Relaxed surfaces of MnGeCu2Se4 (I-42m)

Miller indices refer to the conventional cell with roughly a = 5.7 Å, c = 11.1 Å. A slab's termination, or an adsorbate's site, needn't be the most stable one. Unless it was free, the lattice is the bulk crystal's, which may come from another functional.

A (001) slab (8 Cu, 4 Ge, 4 Mn and 16 Se atoms), relaxed in r2SCAN:
32
Lattice="5.6797 0 0 0 11.3595 0 0 0 25.3456" pbc="T T F"
Cu 5.679 2.836 8.325
Cu 5.679 8.516 8.325
Se 4.196 1.169 8.422
Se 1.48 4.506 8.421
Se 4.196 6.848 8.422
Se 1.48 10.186 8.421
Mn 2.838 2.839 9.839
Mn 2.838 8.518 9.839
Ge 5.679 5.678 9.915
Ge 5.679 11.358 9.915
Se 1.354 1.384 11.357
Se 4.325 4.293 11.357
Se 1.354 7.064 11.357
Se 4.325 9.972 11.357
Cu 2.841 0 12.636
Cu 2.841 5.68 12.636
Cu 0.001 2.84 12.709
Cu 0.001 8.519 12.709
Se 4.194 1.456 13.989
Se 1.485 4.227 13.989
Se 4.194 7.136 13.989
Se 1.485 9.907 13.989
Ge 2.839 2.842 15.43
Ge 2.839 8.521 15.43
Mn 5.678 0.001 15.507
Mn 5.678 5.681 15.507
Se 1.356 1.671 16.923
Se 4.32 4.013 16.924
Se 1.356 7.351 16.923
Se 4.32 9.693 16.924
Cu 2.839 0.003 17.021
Cu 2.839 5.683 17.021

A (001) slab with O added as an adsorbate (16 Cu, 8 Ge, 8 Mn, 1 O and 32 Se atoms, net moment 2 μB), relaxed in r2SCAN with the first 36 atoms held:
65
Lattice="11.3595 0 0 0 11.3595 0 0 0 25.3456" pbc="T T F"
Cu -0.001 2.836 7.075
Cu 5.679 2.836 7.075
Cu -0.001 8.516 7.075
Cu 5.679 8.516 7.075
Se 4.196 1.169 7.172
Se 9.876 1.169 7.172
Se 1.48 4.506 7.171
Se 7.16 4.506 7.171
Se 4.196 6.848 7.172
Se 9.876 6.848 7.172
Se 1.48 10.186 7.171
Se 7.16 10.186 7.171
Mn 2.838 2.839 8.589
Mn 8.518 2.839 8.589
Mn 2.838 8.518 8.589
Mn 8.518 8.518 8.589
Ge -0.001 5.678 8.665
Ge 5.679 5.678 8.665
Ge -0.001 11.358 8.665
Ge 5.679 11.358 8.665
Se 1.354 1.384 10.107
Se 7.033 1.384 10.107
Se 4.325 4.293 10.107
Se 10.004 4.293 10.107
Se 1.354 7.064 10.107
Se 7.033 7.064 10.107
Se 4.325 9.972 10.107
Se 10.004 9.972 10.107
Cu 2.841 0 11.386
Cu 8.521 0 11.386
Cu 2.841 5.68 11.386
Cu 8.521 5.68 11.386
Cu 0.001 2.84 11.459
Cu 5.681 2.84 11.459
Cu 0.001 8.519 11.459
Cu 5.681 8.519 11.459
Se 9.855 1.474 12.73
Se 1.566 4.149 12.708
Se 7.142 4.266 12.703
Se 4.156 7.164 12.735
Se 9.842 7.168 12.727
Se 1.432 9.947 12.722
Se 7.128 9.943 12.719
Se 4.336 1.309 12.871
Ge 8.554 2.948 14.124
Mn 0.031 5.664 14.125
Ge 2.916 2.773 14.182
Mn 5.658 5.707 14.243
Ge 2.739 8.522 14.151
Ge 8.47 8.55 14.174
Mn 11.338 0.042 14.266
Mn 5.85 11.221 14.583
Se 10.061 4.066 15.612
Se 1.271 7.316 15.62
Se 10.003 9.74 15.641
Se 1.333 1.719 15.667
Se 7.097 1.896 15.672
Se 4.312 4.042 15.675
Cu 2.782 5.671 15.718
Cu 8.523 5.683 15.73
Se 7.031 7.337 15.672
Se 4.144 9.641 15.705
Cu 8.421 0.024 15.834
O 6.844 10.401 15.756
Cu 2.693 11.323 15.802

A (001) slab with O2H added as an adsorbate (16 Cu, 8 Ge, 1 H, 8 Mn, 2 O and 32 Se atoms, net moment 1 μB), relaxed in r2SCAN with the first 36 atoms held:
67
Lattice="11.3595 0 0 0 11.3595 0 0 0 25.3456" pbc="T T F"
Cu -0.001 2.836 7.075
Cu 5.679 2.836 7.075
Cu -0.001 8.516 7.075
Cu 5.679 8.516 7.075
Se 4.196 1.169 7.172
Se 9.876 1.169 7.172
Se 1.48 4.506 7.171
Se 7.16 4.506 7.171
Se 4.196 6.848 7.172
Se 9.876 6.848 7.172
Se 1.48 10.186 7.171
Se 7.16 10.186 7.171
Mn 2.838 2.839 8.589
Mn 8.518 2.839 8.589
Mn 2.838 8.518 8.589
Mn 8.518 8.518 8.589
Ge -0.001 5.678 8.665
Ge 5.679 5.678 8.665
Ge -0.001 11.358 8.665
Ge 5.679 11.358 8.665
Se 1.354 1.384 10.107
Se 7.033 1.384 10.107
Se 4.325 4.293 10.107
Se 10.004 4.293 10.107
Se 1.354 7.064 10.107
Se 7.033 7.064 10.107
Se 4.325 9.972 10.107
Se 10.004 9.972 10.107
Cu 2.841 0 11.386
Cu 8.521 0 11.386
Cu 2.841 5.68 11.386
Cu 8.521 5.68 11.386
Cu 0.001 2.84 11.459
Cu 5.681 2.84 11.459
Cu 0.001 8.519 11.459
Cu 5.681 8.519 11.459
Se 4.171 1.48 12.707
Se 9.833 1.48 12.727
Se 7.105 4.266 12.728
Se 4.194 7.146 12.716
Se 7.236 9.836 12.698
Se 1.476 9.937 12.7
Se 1.436 4.279 12.809
Se 9.981 7.008 12.854
Ge 8.381 2.8 14.137
Ge 2.898 8.614 14.115
Mn 5.696 11.322 14.11
Ge 2.838 2.872 14.155
Ge 8.571 8.452 14.17
Mn 11.299 11.339 14.21
Mn 5.628 5.711 14.283
Mn 0.018 5.525 14.683
Se 1.376 1.607 15.607
Se 6.935 1.583 15.611
Se 1.497 7.525 15.625
Se 4.421 9.722 15.604
Se 4.355 4.004 15.666
Se 7.024 7.372 15.67
Se 9.996 9.684 15.671
Cu 8.473 11.32 15.716
Se 9.748 3.854 15.752
Cu 8.38 5.609 15.808
Cu 2.907 11.353 15.75
Cu 2.872 5.702 15.937
O 1.098 4.899 16.313
H 0.976 3.279 17.262
O 0.743 4.199 17.502

A (001) slab (16 Cu, 8 Ge, 8 Mn and 32 Se atoms), relaxed in r2SCAN with the first 36 atoms held:
64
Lattice="11.3595 0 0 0 11.3595 0 0 0 25.3456" pbc="T T F"
Cu -0.001 2.836 7.075
Cu 5.679 2.836 7.075
Cu -0.001 8.516 7.075
Cu 5.679 8.516 7.075
Se 4.196 1.169 7.172
Se 9.876 1.169 7.172
Se 1.48 4.506 7.171
Se 7.16 4.506 7.171
Se 4.196 6.848 7.172
Se 9.876 6.848 7.172
Se 1.48 10.186 7.171
Se 7.16 10.186 7.171
Mn 2.838 2.839 8.589
Mn 8.518 2.839 8.589
Mn 2.838 8.518 8.589
Mn 8.518 8.518 8.589
Ge -0.001 5.678 8.665
Ge 5.679 5.678 8.665
Ge -0.001 11.358 8.665
Ge 5.679 11.358 8.665
Se 1.354 1.384 10.107
Se 7.033 1.384 10.107
Se 4.325 4.293 10.107
Se 10.004 4.293 10.107
Se 1.354 7.064 10.107
Se 7.033 7.064 10.107
Se 4.325 9.972 10.107
Se 10.004 9.972 10.107
Cu 2.841 0 11.386
Cu 8.521 0 11.386
Cu 2.841 5.68 11.386
Cu 8.521 5.68 11.386
Cu 0.001 2.84 11.459
Cu 5.681 2.84 11.459
Cu 0.001 8.519 11.459
Cu 5.681 8.519 11.459
Se 4.194 1.454 12.739
Se 9.874 1.454 12.739
Se 1.487 4.225 12.738
Se 7.167 4.225 12.739
Se 4.194 7.134 12.739
Se 9.874 7.133 12.739
Se 1.487 9.905 12.739
Se 7.168 9.904 12.739
Ge 2.839 2.838 14.179
Ge 8.519 2.838 14.179
Ge 2.839 8.518 14.179
Ge 8.519 8.517 14.179
Mn -0.001 5.677 14.253
Mn 5.679 5.678 14.252
Mn 5.679 11.357 14.252
Mn 11.358 11.357 14.253
Se 1.355 1.667 15.671
Se 7.036 1.667 15.671
Se 4.321 4.01 15.671
Se 10.001 4.01 15.672
Se 1.356 7.347 15.671
Se 7.036 7.347 15.671
Se 4.32 9.69 15.672
Se 10.001 9.69 15.672
Cu 8.519 -0.001 15.766
Cu 2.838 5.679 15.764
Cu 8.52 5.679 15.764
Cu 2.838 11.358 15.765
